Relaxed structures: P63/mmc Tb(0001) on P63mc AlN(0001)A

3 cells of Tb(0001) on 4 of AlN(0001)A, with [01-10] along [11-20]; the film is strained by −1.5% and −1.5% in the plane and +1.2% along its normal. The learned potential PET-MAD placed the film on the substrate, for up to three pairs of terminations. DFT then relaxed up to 6 Å on each side of the interface, with the rest of the substrate held and the rest of the film rigid, and the same atoms of each slab alone.

The interface (Al36N36Tb15), relaxed in r2SCAN+rVV10:
87
Lattice="6.2031 0 0 -3.1016 5.3721 0 0 0 50.4" pbc="T T F"
Al -1.546 2.681 7.63
N 4.655 1.018 8.473
N -0.107 3.517 8.475
N 3.211 3.513 8.476
N 1.551 0.893 8.713
Al 1.553 4.474 8.877
Al 0.09 1.737 9.232
Al 3.015 1.736 9.232
Al -1.551 4.574 9.232
N 1.552 4.478 10.892
N -0.014 1.797 11.095
N 3.109 1.798 11.096
N -1.55 4.465 11.094
Al 1.548 0.896 11.648
Al 4.65 0.883 11.631
Al 0.013 3.588 11.63
Al 3.09 3.588 11.632
N 1.551 0.895 13.525
N 4.652 0.895 13.525
N 0 3.581 13.525
N 3.102 3.581 13.525
Al 0 1.791 14.114
Al 3.102 1.791 14.114
Al -1.551 4.477 14.114
Al 1.551 4.477 14.114
N 0 1.791 16.011
N 3.102 1.791 16.011
N -1.551 4.477 16.011
N 1.551 4.477 16.011
Al 1.551 0.895 16.6
Al 4.652 0.895 16.6
Al 0 3.581 16.6
Al 3.102 3.581 16.6
N 1.551 0.895 18.497
N 4.652 0.895 18.497
N 0 3.581 18.497
N 3.102 3.581 18.497
Al 0 1.791 19.086
Al 3.102 1.791 19.086
Al -1.551 4.477 19.086
Al 1.551 4.477 19.086
N 0 1.791 20.983
N 3.102 1.791 20.983
N -1.551 4.477 20.983
N 1.551 4.477 20.983
Al 1.551 0.895 21.571
Al 4.652 0.895 21.571
Al 0 3.581 21.571
Al 3.102 3.581 21.571
N 1.551 0.895 23.469
N 4.652 0.895 23.469
N 0 3.581 23.469
N 3.102 3.581 23.469
Al -0.002 1.792 24.063
Al 3.104 1.792 24.063
Al -1.551 4.474 24.063
Al 1.551 4.477 24.062
N -0.001 1.793 25.96
N 3.105 1.792 25.96
N -1.551 4.475 25.96
N 1.551 4.477 25.95
Al 1.552 0.896 26.512
Al 4.654 0.883 26.566
Al 0.011 3.59 26.566
Al 3.09 3.587 26.566
N 1.552 0.897 28.42
N 4.657 0.928 28.446
N -0.029 3.57 28.446
N 3.128 3.563 28.445
Al 0.003 1.795 28.974
Al 3.105 1.788 28.977
Al -1.554 4.478 28.978
Tb 1.552 4.477 29.805
Tb 1.55 0.897 31.582
Tb -1.543 2.688 31.588
Tb 5.622 0.842 34.285
Tb 2.547 2.785 34.267
Tb -0.438 4.473 34.283
Tb 1.535 0.895 37.069
Tb 4.636 2.686 37.069
Tb 1.535 4.477 37.069
Tb 5.667 0.888 39.963
Tb 2.565 2.679 39.963
Tb -0.536 4.47 39.963
Tb 1.534 0.882 42.73
Tb 4.635 2.673 42.73
Tb 1.534 4.463 42.73

The strained slab of P63/mmc Tb(0001) alone (Tb15), relaxed in r2SCAN+rVV10:
15
Lattice="6.2031 0 0 -3.1016 5.3721 0 0 0 25.6" pbc="T T F"
Tb 1.55 0.912 7.139
Tb -1.552 2.703 7.139
Tb 1.55 4.493 7.139
Tb -0.52 0.917 9.907
Tb 2.582 2.707 9.907
Tb -0.52 4.498 9.907
Tb 1.551 0.923 12.799
Tb -1.55 2.714 12.799
Tb 1.551 4.505 12.799
Tb -0.52 0.916 15.694
Tb 2.582 2.707 15.694
Tb -0.52 4.497 15.694
Tb 1.55 0.91 18.461
Tb -1.551 2.701 18.461
Tb 1.55 4.491 18.461

The interface (Al36N36Tb15), relaxed in r2SCAN+rVV10:
87
Lattice="6.2031 0 0 -3.1016 5.3721 0 0 0 48" pbc="T T F"
N 1.55 0.866 6.616
N -0.026 3.592 6.615
N 3.122 3.594 6.612
Al 0.213 1.912 7.149
Al 2.885 1.915 7.147
Al 1.548 4.227 7.148
Al -1.552 4.475 7.062
N -0.023 1.776 9.003
N 3.123 1.777 9.002
N -1.551 4.476 9.031
N 1.55 4.501 9.002
Al 1.55 0.866 9.577
Al 4.651 0.894 9.603
Al -0.026 3.595 9.577
Al 3.126 3.595 9.577
N 1.551 0.895 11.474
N 4.652 0.895 11.474
N 0 3.581 11.474
N 3.102 3.581 11.474
Al 0 1.791 12.062
Al 3.102 1.791 12.062
Al -1.551 4.477 12.062
Al 1.551 4.477 12.062
N 0 1.791 13.96
N 3.102 1.791 13.96
N -1.551 4.477 13.96
N 1.551 4.477 13.96
Al 1.551 0.895 14.548
Al 4.652 0.895 14.548
Al 0 3.581 14.548
Al 3.102 3.581 14.548
N 1.551 0.895 16.446
N 4.652 0.895 16.446
N 0 3.581 16.446
N 3.102 3.581 16.446
Al 0 1.791 17.034
Al 3.102 1.791 17.034
Al -1.551 4.477 17.034
Al 1.551 4.477 17.034
N 0 1.791 18.932
N 3.102 1.791 18.932
N -1.551 4.477 18.932
N 1.551 4.477 18.932
Al 1.551 0.895 19.52
Al 4.652 0.895 19.52
Al 0 3.581 19.52
Al 3.102 3.581 19.52
N 1.551 0.895 21.417
N 4.652 0.895 21.417
N 0 3.581 21.417
N 3.102 3.581 21.417
Al 0 1.791 22.006
Al 3.102 1.791 22.006
Al -1.551 4.477 22.006
Al 1.551 4.477 22.006
N 0.019 1.792 23.907
N 3.1 1.786 23.907
N -1.56 4.469 23.919
N 1.543 4.5 23.907
Al 1.56 0.888 24.509
Al 4.665 0.925 24.5
Al 0.006 3.58 24.478
Al 3.075 3.575 24.471
N 1.576 0.854 26.437
N 4.694 0.974 26.409
N 0.011 3.584 26.374
N 3.028 3.569 26.369
Al -1.589 4.394 26.899
Al 1.516 4.565 26.959
Al 0.072 1.822 27.065
Al 3.108 1.797 27.074
N 0.35 1.912 28.93
Tb 1.628 0.234 29.704
Tb 4.655 1.817 29.937
Tb 1.625 3.494 29.896
Tb 5.716 0.018 32.866
Tb 2.594 1.829 32.897
Tb -0.52 3.699 32.861
Tb 1.554 0.075 35.665
Tb 4.655 1.865 35.665
Tb 1.554 3.656 35.665
Tb 5.686 0.067 38.559
Tb 2.584 1.858 38.559
Tb -0.517 3.649 38.559
Tb 1.553 0.061 41.327
Tb 4.654 1.852 41.327
Tb 1.553 3.643 41.327
